Relaxed crystal structures

Hf24ZnGe16 (P4/m), no spin, relaxed in r2SCAN:
{"group": "P4/m", "cell": {"a": 7.124, "c": 15.043}, "sites": [["Zn", "1a", 0, 0, 0], ["Hf", "2g", 0, 0, 0.1625], ["Hf", "2g", 0, 0, 0.3747], ["Hf", "2h", 0.5, 0.5, 0.1248], ["Hf", "2h", 0.5, 0.5, 0.3782], ["Hf", "4j", 0.1752, 0.6595, 0], ["Hf", "8l", 0.1743, 0.6648, 0.2543], ["Hf", "4k", 0.17, 0.67, 0.5], ["Ge", "8l", 0.3649, 0.8696, 0.1277], ["Ge", "8l", 0.3687, 0.8701, 0.3775]]}

Hf3Ge2 (P4/mbm), relaxed in PBEsol:
{"group": "P4/mbm", "cell": {"a": 7.078, "c": 3.657}, "sites": [["Hf", "2a", 0, 0, 0], ["Hf", "4h", 0.1705, 0.6705, 0.5], ["Ge", "4g", 0.3697, 0.8697, 0]]}
